Relaxed structures from a DFT study of these cases:
- N on O's site with added H near the interface of amorphous HfO2 on amorphous InGaZn4O7
- N on O's site near the interface of amorphous HfO2 on amorphous InGaZn4O7

They can include metastable forms and reference structures, such as a clean host or a free molecule. Learned potentials proposed many of the starting structures, and made any amorphous part.

A periodic cell (Ga11Hf40In11NO156Zn44, charge -1), relaxed in HSE06:
263
Lattice="11 0 0 0 11 0 0 0 26.5684" pbc="T T T"
O 4.385 8.592 0.13
O 10.941 7.096 0.544
O 2.939 6.464 0.663
In 1.486 2.489 0.841
O 6.768 8.94 0.918
O 9.716 9.479 0.874
Zn 0.162 10.768 1.049
Zn 7.352 7.075 1.113
O 6.175 5.521 1.321
Zn 5.916 1.758 1.407
O 1.281 4.449 1.454
Zn 2.871 8.351 1.463
O 1.869 9.949 1.483
O 5.164 10.95 1.508
In 7.984 10.475 1.575
O 10.88 1.566 2.002
Zn 4.434 6.022 1.976
Zn 3.327 0.049 2.164
Zn 10.169 7.902 2.184
O 7.84 1.403 2.278
O 2.643 1.855 2.463
Zn 5.543 9.124 2.52
O 5.407 3.195 2.559
O 8.895 4.091 2.699
Zn 6.912 4.337 2.724
Ga 9.319 2.334 2.764
O 8.438 7.221 2.78
O 4.234 7.789 2.89
Zn 1.494 5.152 3.194
O 3.474 5.393 3.598
O 7.051 9.941 3.577
Zn 1.005 1.832 3.705
In 3.768 3.195 3.736
O 0.132 6.481 3.655
O 10.283 9.149 3.91
O 3.989 10.577 4.017
In 9.04 5.689 4.124
Zn 5.785 0.218 4.409
O 1.752 3.51 4.417
O 10.008 1.853 4.486
Zn 8.237 8.701 4.481
O 7.089 4.862 4.634
Ga 3.61 7.003 4.636
O 2.199 8.342 4.577
Zn 10.175 10.92 4.733
Ga 0.418 7.927 4.769
O 5.047 2.081 5.041
O 1.287 0.288 5.088
Ga 2.745 10.016 5.176
Zn 6.429 3.342 5.576
O 8.301 7.178 5.663
O 5.058 7.362 5.714
O 10.064 4.943 5.845
Zn 1.07 4.679 5.883
Zn 9.598 3.04 6.096
Zn 6.538 6.123 6.104
O 8.899 10.342 6.078
O 2.41 6.082 6.203
O 6.002 10.836 6.391
Ga 1.207 1.351 6.634
O 7.832 2.347 6.638
O 0.105 7.919 6.575
Zn 4.694 1.334 6.777
Zn 5.318 8.958 6.799
Ga 7.705 0.48 6.902
O 0.515 3.008 6.917
O 5.352 4.484 6.914
O 3.279 9.476 6.891
In 9.476 6.548 7.31
O 2.868 1.096 7.37
Zn 10.217 9.562 7.371
Zn 3.729 5.36 7.492
Zn 1.996 7.691 7.556
O 0.062 0.349 7.672
O 7.641 5.537 7.966
O 6.286 8.384 8.399
O 5.217 2.027 8.535
Ga 2.678 10.475 8.479
In 6.42 3.768 8.61
O 7.705 0.276 8.716
Zn 0.689 3.924 8.713
O 10.716 5.604 8.72
O 9.376 8.405 8.745
O 3.438 6.922 8.781
O 1.406 9.162 8.819
O 2.645 4.163 8.941
Zn 3.342 2.376 9.271
Ga 0.249 0.971 9.406
Zn 5.759 0.488 9.558
In 6.799 6.584 9.559
Zn 4.569 8.319 9.639
O 4.174 10.252 9.632
O 2.05 0.829 9.8
O 10.706 2.643 9.791
In 7.723 9.398 9.821
O 5.392 5.099 9.943
In 10.904 8.993 10.284
Zn 8.269 1.388 10.405
Ga 10.297 5.967 10.445
O 10.109 10.94 10.352
O 7.316 3.132 10.485
In 3.393 5.545 10.454
O 8.457 6.17 10.852
O 6.236 8.108 10.9
O 6.92 0.021 11.061
O 4.054 2.101 11.126
O 0.502 7.192 11.068
O 8.996 8.936 11.5
In 3.322 0.051 11.563
Zn 8.405 4.337 11.623
O 3.755 7.337 11.602
Zn 10.739 2.684 11.749
O 10.44 4.615 11.704
Zn 5.781 2.779 11.878
O 1.569 9.919 11.953
O 2.375 4.774 12.137
Zn 2.04 8.052 12.101
Zn 9.47 10.702 12.239
O 9.1 1.657 12.269
Zn 2.721 2.79 12.413
Zn 8.292 7.45 12.511
Ga 5.204 8.068 12.534
O 4.739 9.851 12.623
O 0.994 1.949 12.98
Zn 6.391 10.903 12.961
Zn 0.571 5.523 13.052
O 5.065 4.158 13.218
O 6.529 7.088 13.4
O 3.551 0.968 13.54
N 6.402 1.781 13.548
O 8.214 4.186 13.561
O 1.445 7.196 13.729
Zn 1.089 10.952 13.706
Ga 8.176 2.313 13.813
Zn 3.45 5.078 13.808
Zn 6.491 5.14 13.926
O 9.549 6.734 13.869
O 10.216 10.041 13.888
Zn 10.76 8.185 14.282
O 7.157 9.614 14.278
O 2.897 3.245 14.431
O 10.935 4.36 14.647
Zn 4.067 10.295 14.596
Hf 4.74 2.242 14.719
O 4.478 8.191 14.668
O 2.175 9.782 14.941
Hf 1.074 2.738 14.993
O 9.245 1.589 15.15
Hf 9.254 5.312 15.316
Hf 8.725 10.373 15.35
Hf 2.556 7.761 15.42
Hf 6.493 7.88 15.494
O 0.908 0.903 15.617
O 3.015 5.797 15.554
O 7.236 5.935 15.595
O 4.768 0.69 16.031
O 5.029 3.779 16.101
O 0.606 7.992 16.124
O 8.444 8.382 16.1
O 8.178 3.826 16.252
O 7.526 0.485 16.553
O 10.201 10.04 16.631
O 1.795 3.323 16.828
Hf 1.264 10.299 16.86
O 5.367 6.574 17.019
O 5.834 9.114 16.98
O 9.793 6.06 17.128
Hf 8.719 2.11 17.19
Hf 3.349 4.631 17.201
O 2.871 8.753 17.212
Hf 6.565 4.734 17.361
Hf 10.048 8.066 17.429
Hf 5.84 0.068 17.67
O 10.232 3.529 18.048
O 1.911 0.704 18.081
Hf 4.462 7.923 18.184
O 10.113 1.058 18.301
O 7.218 2.836 18.311
O 2.991 6.236 18.409
Hf 0.879 2.307 18.514
O 4.882 4.274 18.548
O 0.287 9.393 18.634
O 7.657 5.805 18.751
O 8.726 8.648 18.919
O 7.462 0.243 19.023
O 4.727 9.869 18.97
O 5.074 1.476 19.219
O 2.314 3.796 19.215
Hf 9.53 5.098 19.184
O 0.316 6.858 19.374
Hf 9.341 10.597 19.554
O 5.611 7.42 19.845
Hf 4.176 3.216 20.109
Hf 1.833 5.666 20.125
Hf 7.186 1.961 20.293
Hf 7.642 7.671 20.298
O 8.63 3.609 20.361
Hf 1.036 8.743 20.361
O 0.608 1.985 20.519
O 2.377 10.288 20.56
Hf 4.337 10.948 20.56
O 10.917 4.658 20.729
O 2.709 7.556 20.716
O 8.957 1.1 20.84
O 8.965 6.384 20.932
O 10.854 10.317 21.046
O 5.89 3.38 21.12
O 3.312 1.641 21.183
O 3.56 4.966 21.219
O 8.338 9.492 21.288
O 6.141 0.497 21.431
Hf 9.982 2.716 21.568
Hf 4.679 7.362 21.684
Hf 1.56 0.691 21.83
O 4.694 9.424 21.904
O 10.94 7.961 22.062
O 6.695 7.968 22.165
O 1.382 5.896 22.334
Hf 10.207 5.872 22.465
O 5.749 5.863 22.647
O 7.858 2.519 22.677
Hf 6.582 10.023 22.716
Hf 9.872 9.836 22.843
O 10.828 1.134 22.94
O 1.728 3.23 22.972
Hf 6.538 4.044 22.973
O 1.607 9.706 23.001
O 10.289 3.919 23.19
Hf 2.946 4.652 23.162
O 8.271 5.468 23.439
O 3.562 7.23 23.375
Hf 1.537 7.69 23.437
O 4.617 3.46 23.631
O 8.274 10.862 23.558
O 2.354 0.964 23.773
O 8.828 8.245 23.784
Hf 7.099 7.057 24.099
O 5.727 0.572 24.227
Hf 0.532 2.442 24.486
O 10.961 6.712 24.47
O 6.054 8.871 24.502
Hf 7.75 1.482 24.652
O 10.769 9.655 24.737
Hf 4.058 1.852 24.843
Zn 9.133 4.113 24.885
O 2.458 5.64 24.882
O 7.174 3.554 24.967
Hf 1.832 10.408 24.99
O 9.535 2.076 25.106
O 5.588 6.099 25.259
O 2.146 8.389 25.257
Hf 3.892 7.134 25.482
O 2.396 2.874 25.584
Hf 9.848 8.078 25.637
O 10.983 4.089 25.721
O 3.662 10.995 25.741
O 8.187 6.982 25.906
O 0.817 0.859 26.039
Hf 5.554 10.153 26.068
O 7.28 0.357 26.311
Zn 5.902 4.377 26.269
O 5.109 2.571 26.358
Hf 1.079 5.622 26.401

A periodic cell (Ga11Hf40In11NO156Zn44, charge +2, net moment 1 μB), relaxed in HSE06:
263
Lattice="11 0 0 0 11 0 0 0 26.5684" pbc="T T T"
O 4.433 8.662 0.012
O 2.988 6.497 0.576
O 10.973 7.166 0.561
In 1.477 2.606 0.83
O 6.787 9 0.871
O 9.713 9.533 0.925
Zn 0.1 10.879 1.009
Zn 7.334 7.131 1.093
O 1.9 10.064 1.12
O 6.162 5.576 1.307
Zn 2.866 8.427 1.265
Zn 5.888 1.845 1.435
O 1.321 4.555 1.446
O 5.192 0.017 1.471
In 7.967 10.542 1.569
Zn 4.382 5.995 1.913
Zn 3.321 0.117 2.027
O 10.841 1.639 2.002
Zn 10.139 7.923 2.202
O 7.776 1.461 2.276
O 2.597 1.885 2.44
Zn 5.533 9.2 2.425
O 5.332 3.277 2.59
O 8.848 4.133 2.684
Zn 6.872 4.386 2.704
O 4.213 7.861 2.723
Ga 9.265 2.378 2.757
O 8.394 7.244 2.793
Zn 1.438 5.192 3.225
O 3.418 5.479 3.605
O 7.019 9.959 3.565
Zn 0.95 1.843 3.691
In 3.683 3.225 3.738
O 0.053 6.47 3.688
O 10.247 9.137 3.942
O 3.918 10.556 3.897
In 8.986 5.688 4.133
Zn 5.705 0.206 4.367
O 1.68 3.527 4.421
Ga 3.684 7.173 4.405
Zn 8.155 8.633 4.412
O 9.897 1.849 4.487
O 7.029 4.845 4.636
O 2.159 8.313 4.564
Zn 10.075 10.916 4.701
Ga 0.373 7.901 4.801
O 4.939 2.053 5.038
O 1.231 0.296 5.052
Ga 2.69 10.028 5.094
Zn 6.287 3.341 5.5
O 5.007 7.399 5.63
O 8.197 7.158 5.688
Zn 0.915 4.584 5.933
O 9.931 4.892 5.869
Zn 9.461 2.999 6.088
Zn 6.439 6.12 6.059
O 8.853 10.399 6.114
O 5.951 10.833 6.36
O 2.15 5.915 6.51
Ga 1.121 1.293 6.629
O 10.984 7.86 6.584
Zn 5.304 8.969 6.733
Zn 4.596 1.266 6.769
O 7.68 2.371 6.768
O 3.3 9.574 6.788
Ga 7.617 0.461 6.936
O 0.338 2.895 6.944
O 5.313 4.489 6.931
In 9.386 6.481 7.324
Zn 10.093 9.483 7.334
O 2.778 1.133 7.405
Zn 3.62 5.187 7.5
O 0.137 0.148 7.705
Zn 1.748 7.39 7.722
O 7.608 5.417 8.046
O 6.293 8.263 8.329
In 6.535 3.566 8.44
Ga 2.573 10.363 8.351
O 5.166 1.957 8.545
O 7.631 0.17 8.748
Zn 0.577 3.816 8.725
O 10.658 5.535 8.745
O 9.352 8.329 8.764
O 3.453 6.77 8.918
O 1.449 8.954 8.866
O 2.539 4.016 8.986
Zn 3.251 2.233 9.225
Ga 0.164 0.832 9.415
Zn 4.583 8.257 9.399
Zn 5.726 0.412 9.548
O 4.149 10.164 9.469
In 6.686 6.335 9.63
O 1.966 0.644 9.781
O 10.617 2.495 9.818
In 7.655 9.239 9.771
O 5.316 4.755 10.102
In 10.881 8.88 10.307
O 10.027 10.836 10.419
Zn 8.238 1.253 10.452
O 7.321 2.991 10.453
In 3.27 5.379 10.475
Ga 10.228 5.835 10.481
O 6.007 7.876 10.826
O 8.382 6.018 10.905
O 3.952 1.879 11.147
O 0.45 7.057 11.108
O 6.853 10.906 11.107
In 3.224 10.794 11.319
Zn 5.506 3.195 11.396
O 8.87 8.796 11.485
Zn 8.378 4.161 11.659
O 10.388 4.45 11.713
Zn 10.718 2.513 11.77
O 1.507 9.701 11.902
O 2.261 4.496 12.126
O 3.661 6.713 12.14
Zn 2.023 7.846 12.175
Zn 9.255 10.528 12.273
Zn 2.649 2.596 12.387
O 4.474 9.509 12.399
O 9.027 1.517 12.466
Zn 8.271 7.295 12.532
Ga 5.114 7.776 12.506
Zn 6.171 10.62 12.87
O 0.982 1.698 12.976
Zn 0.542 5.372 13.065
O 5.194 3.838 13.243
O 6.512 6.985 13.43
O 4.725 0.727 13.644
O 8.176 4.068 13.599
Zn 3.472 4.998 13.635
Zn 0.999 10.748 13.665
O 1.378 7.05 13.811
O 9.538 6.647 13.868
O 10.148 9.915 13.918
Ga 8.573 2.336 14.098
Zn 6.464 5.027 14.06
O 7.167 9.653 14.259
O 2.909 2.911 14.362
Zn 10.756 8.049 14.359
Zn 4.035 10.085 14.398
O 10.911 4.234 14.611
O 4.523 8.154 14.721
O 2.207 9.613 14.77
Hf 4.774 2.299 14.922
N 6.979 1.614 14.97
Hf 1.008 2.569 15.039
Hf 9.284 5.263 15.338
O 9.729 1.743 15.423
O 3.078 5.686 15.425
Hf 2.58 7.657 15.436
Hf 8.808 10.245 15.394
Hf 6.5 7.88 15.512
O 1.143 0.706 15.556
O 7.288 5.939 15.621
O 7.347 0.865 16.044
O 5.13 3.983 16.069
O 8.497 8.377 16.078
O 0.669 7.993 16.185
O 8.214 3.795 16.284
O 4.633 1.061 16.44
O 10.249 10.015 16.711
O 1.82 3.285 16.769
O 5.904 9.275 16.943
Hf 1.371 10.261 16.919
O 5.458 6.724 17.026
O 9.824 6.033 17.095
O 2.951 8.84 17.147
Hf 3.367 4.669 17.184
Hf 8.866 2.192 17.414
Hf 6.645 4.827 17.414
Hf 10.169 7.999 17.54
Hf 5.822 0.203 17.722
O 2.029 0.685 18.119
O 10.277 3.531 18.168
Hf 4.524 8.051 18.171
O 10.36 1.051 18.284
O 2.991 6.331 18.269
O 7.352 3.091 18.445
O 7.77 0.51 18.495
Hf 1.011 2.304 18.53
O 4.921 4.37 18.516
O 0.409 9.369 18.712
O 7.735 5.991 18.77
O 8.774 8.758 18.871
O 4.756 10.011 18.978
O 2.382 3.899 19.138
Hf 9.601 5.197 19.224
O 0.218 6.771 19.186
O 5.251 1.598 19.293
Hf 9.463 10.653 19.531
O 5.646 7.54 19.82
Hf 4.23 3.343 20.112
Hf 1.84 5.752 20.071
Hf 7.707 7.737 20.248
Hf 7.242 2.176 20.38
O 0.727 2.083 20.526
O 8.684 3.802 20.504
Hf 1.177 8.943 20.484
Hf 4.446 0.081 20.616
O 2.764 7.625 20.62
O 9.028 1.262 20.679
O 0.01 4.729 20.737
O 2.484 10.43 20.684
O 9.052 6.5 20.935
O 5.924 3.565 21.126
O 10.923 10.47 21.056
O 3.429 1.771 21.214
O 3.535 5.01 21.196
O 8.421 9.611 21.222
O 6.323 0.538 21.337
Hf 10.097 2.82 21.55
Hf 4.75 7.481 21.681
Hf 1.645 0.861 21.924
O 4.808 9.537 21.896
O 0.019 8.041 22.038
O 6.794 8.036 22.115
O 1.426 5.979 22.311
Hf 10.233 5.959 22.488
O 7.806 2.577 22.628
O 5.762 5.978 22.626
Hf 6.742 10.071 22.656
O 10.846 1.225 22.937
O 1.711 3.183 22.887
Hf 10.016 9.934 22.894
Hf 6.564 4.168 23.004
Hf 2.899 4.643 23.122
O 1.533 9.784 23.055
O 10.318 4.008 23.195
O 8.297 5.551 23.432
O 3.609 7.441 23.352
Hf 1.574 7.742 23.476
O 8.374 10.959 23.523
O 4.624 3.561 23.622
O 8.911 8.338 23.77
O 2.39 1.003 23.851
Hf 7.172 7.16 24.093
O 5.773 0.68 24.195
O 6.168 8.974 24.443
Hf 0.524 2.508 24.514
O 10.976 6.782 24.476
Hf 7.767 1.55 24.622
O 2.458 5.753 24.774
O 10.78 9.784 24.839
Hf 4.094 1.946 24.855
Zn 9.159 4.195 24.905
O 7.212 3.627 24.957
O 9.55 2.167 25.099
Hf 1.874 10.467 25.135
O 5.66 6.162 25.219
O 2.138 8.424 25.3
Hf 3.958 7.177 25.409
O 2.416 3.008 25.547
O 0.006 4.171 25.73
Hf 9.88 8.167 25.671
O 3.734 0.103 25.76
O 8.222 7.066 25.905
Hf 5.617 10.239 26.002
O 0.824 0.999 26.055
O 7.341 0.406 26.269
Zn 5.944 4.447 26.254
O 5.139 2.659 26.372
Hf 1.115 5.713 26.37

A periodic cell (Ga11Hf40In11NO156Zn44, charge +3, net moment 2 μB), relaxed in HSE06:
263
Lattice="11 0 0 0 11 0 0 0 26.5684" pbc="T T T"
O 4.423 8.691 0.028
O 2.987 6.528 0.61
O 10.965 7.159 0.568
In 1.436 2.607 0.842
O 6.776 9.023 0.87
O 9.715 9.526 0.921
Zn 0.09 10.882 1.008
Zn 7.352 7.171 1.118
O 1.902 10.078 1.07
O 6.171 5.623 1.332
Zn 2.872 8.449 1.311
O 5.168 0.048 1.441
Zn 5.971 1.81 1.477
O 1.334 4.56 1.47
In 7.985 10.527 1.583
Zn 4.383 6.018 1.939
Zn 3.307 0.139 2.023
O 10.827 1.636 2.002
Zn 10.15 7.922 2.217
O 7.787 1.448 2.303
O 2.579 1.89 2.447
Zn 5.522 9.221 2.43
O 5.283 3.303 2.456
O 8.825 4.137 2.682
Zn 6.845 4.387 2.713
O 4.21 7.877 2.747
Ga 9.268 2.39 2.776
O 8.399 7.264 2.804
Zn 1.442 5.201 3.25
O 3.433 5.481 3.617
O 7.014 9.965 3.559
Zn 0.95 1.857 3.705
In 3.689 3.232 3.716
O 0.051 6.482 3.685
O 10.253 9.15 3.94
O 3.917 10.569 3.884
In 8.975 5.697 4.136
Zn 5.706 0.207 4.375
O 1.69 3.537 4.429
Ga 3.678 7.173 4.435
Zn 8.161 8.657 4.438
O 9.908 1.862 4.495
O 7.006 4.855 4.623
O 2.158 8.324 4.554
Zn 10.09 10.925 4.712
Ga 0.374 7.909 4.804
O 4.962 2.078 4.998
O 1.232 0.304 5.051
Ga 2.692 10.038 5.089
Zn 6.305 3.354 5.531
O 5.011 7.409 5.642
O 8.196 7.161 5.688
Zn 0.923 4.599 5.94
O 9.934 4.903 5.865
Zn 9.471 3.011 6.102
Zn 6.439 6.13 6.073
O 8.841 10.392 6.099
O 5.947 10.854 6.357
O 2.166 5.942 6.484
Ga 1.125 1.307 6.628
O 10.986 7.869 6.584
Zn 4.599 1.302 6.749
Zn 5.304 8.984 6.737
O 7.688 2.38 6.766
O 3.3 9.578 6.781
Ga 7.62 0.47 6.93
O 0.347 2.911 6.945
O 5.312 4.491 6.935
In 9.388 6.491 7.327
Zn 10.094 9.494 7.332
O 2.787 1.142 7.39
Zn 3.619 5.199 7.498
O 0.121 0.169 7.691
Zn 1.76 7.41 7.711
O 7.602 5.429 8.039
O 6.296 8.278 8.326
Ga 2.581 10.375 8.344
O 5.166 1.967 8.536
In 6.529 3.58 8.456
O 7.635 0.181 8.742
Zn 0.576 3.826 8.731
O 10.657 5.543 8.746
O 9.352 8.336 8.758
O 3.45 6.779 8.914
O 1.45 8.972 8.857
O 2.54 4.028 8.979
Zn 3.253 2.244 9.221
Ga 0.164 0.841 9.407
Zn 4.584 8.263 9.392
Zn 5.727 0.42 9.535
O 4.151 10.171 9.465
In 6.691 6.345 9.63
O 1.968 0.657 9.768
O 10.612 2.502 9.816
In 7.657 9.25 9.764
O 5.316 4.765 10.103
In 10.881 8.885 10.296
Zn 8.235 1.268 10.444
O 10.031 10.84 10.408
O 7.32 3.004 10.458
In 3.268 5.387 10.472
Ga 10.23 5.846 10.483
O 6.006 7.884 10.82
O 8.383 6.028 10.908
O 3.951 1.888 11.146
O 0.451 7.07 11.109
O 6.852 10.916 11.098
In 3.226 10.804 11.312
Zn 5.505 3.203 11.4
O 8.865 8.803 11.48
Zn 8.38 4.174 11.665
O 10.391 4.462 11.717
Zn 10.72 2.524 11.763
O 1.512 9.717 11.908
O 2.264 4.502 12.128
O 3.657 6.716 12.139
Zn 2.026 7.859 12.172
Zn 9.26 10.541 12.251
Zn 2.649 2.602 12.391
O 4.467 9.508 12.4
O 9.026 1.528 12.46
Zn 8.267 7.305 12.533
Ga 5.114 7.776 12.489
Zn 6.162 10.621 12.854
O 0.977 1.717 12.98
Zn 0.554 5.373 13.064
O 5.199 3.84 13.25
O 6.501 6.987 13.43
O 4.722 0.727 13.642
O 8.187 4.085 13.609
Zn 3.477 5.005 13.636
Zn 1.001 10.762 13.662
O 1.376 7.06 13.808
O 9.521 6.667 13.887
O 10.141 9.928 13.9
Ga 8.576 2.349 14.087
Zn 6.473 5.033 14.06
Zn 10.758 8.066 14.332
O 7.14 9.644 14.253
O 2.91 2.919 14.372
Zn 4.029 10.08 14.391
O 10.919 4.268 14.629
O 4.503 8.15 14.737
O 2.201 9.626 14.79
Hf 4.774 2.298 14.914
N 6.986 1.618 14.971
Hf 1.001 2.586 15.038
O 9.733 1.781 15.419
Hf 9.294 5.289 15.361
O 3.07 5.685 15.431
Hf 2.566 7.654 15.44
Hf 8.784 10.251 15.358
Hf 6.478 7.877 15.506
O 1.132 0.722 15.55
O 7.288 5.949 15.63
O 7.354 0.869 16.048
O 5.131 3.983 16.072
O 8.484 8.389 16.078
O 0.647 8.015 16.177
O 8.22 3.823 16.3
O 4.632 1.063 16.437
O 10.219 10.052 16.679
O 1.81 3.287 16.783
O 5.889 9.269 16.938
Hf 1.356 10.269 16.898
O 5.446 6.71 17.032
O 9.843 6.056 17.143
Hf 3.366 4.65 17.179
O 2.921 8.822 17.169
Hf 8.863 2.198 17.395
Hf 6.63 4.821 17.411
Hf 10.125 8.047 17.505
Hf 5.81 0.192 17.714
O 2.01 0.687 18.115
O 10.273 3.541 18.163
Hf 4.508 8.038 18.17
O 10.334 1.066 18.3
O 2.981 6.299 18.272
O 7.322 3.064 18.419
O 7.746 0.515 18.528
Hf 1 2.304 18.535
O 4.911 4.338 18.528
O 0.336 9.426 18.677
O 7.727 5.974 18.794
O 8.745 8.75 18.878
O 4.753 9.989 18.969
O 2.38 3.864 19.168
Hf 9.593 5.185 19.24
O 5.222 1.57 19.296
O 0.289 6.887 19.297
Hf 9.457 10.642 19.522
O 5.644 7.521 19.816
Hf 4.222 3.306 20.118
Hf 1.869 5.732 20.074
Hf 7.699 7.699 20.244
Hf 7.231 2.124 20.326
Hf 1.116 8.823 20.398
O 0.71 2.062 20.547
O 8.671 3.759 20.47
Hf 4.416 0.028 20.61
O 2.781 7.608 20.608
O 2.458 10.333 20.641
O 9.007 1.214 20.709
O 0.008 4.721 20.726
O 9.037 6.46 20.969
O 10.927 10.412 21.05
O 5.929 3.494 21.137
O 3.393 1.707 21.223
O 3.591 5.043 21.171
O 8.419 9.578 21.239
O 6.303 0.508 21.331
Hf 10.062 2.783 21.558
Hf 4.746 7.441 21.664
Hf 1.604 0.749 21.86
O 4.793 9.498 21.907
O 0.011 8.023 22.045
O 6.784 8.004 22.112
O 1.437 5.98 22.308
Hf 10.269 5.934 22.49
O 5.785 5.938 22.631
Hf 6.745 10.039 22.631
O 7.874 2.568 22.662
O 10.861 1.225 22.932
Hf 10.005 9.879 22.883
O 1.843 3.278 23.026
Hf 6.581 4.122 22.993
Hf 3.006 4.755 23.135
O 1.533 9.777 23.08
O 10.376 3.986 23.18
O 3.598 7.34 23.344
O 8.304 5.466 23.521
Hf 1.571 7.747 23.468
O 8.371 10.906 23.541
O 4.66 3.552 23.616
O 2.355 0.986 23.811
O 8.92 8.275 23.752
Hf 7.17 7.142 24.083
O 5.774 0.705 24.199
O 6.177 8.971 24.441
Hf 0.582 2.503 24.492
O 10.996 6.76 24.481
Hf 7.8 1.515 24.616
Hf 4.011 1.885 24.672
O 2.494 5.72 24.842
O 10.768 9.748 24.835
Zn 9.198 4.17 24.884
O 7.116 3.536 25.008
O 9.559 2.208 25.085
O 5.65 6.192 25.219
Hf 1.856 10.449 25.157
O 2.148 8.412 25.29
Hf 3.943 7.198 25.438
O 3.736 0.104 25.703
O 2.542 2.897 25.654
O 0.091 4.126 25.742
Hf 9.877 8.136 25.674
O 8.204 7.064 25.912
O 0.799 0.992 26.031
Hf 5.618 10.248 25.994
O 7.33 0.437 26.295
O 5.235 2.715 26.316
Zn 6.019 4.572 26.271
Hf 1.134 5.715 26.403
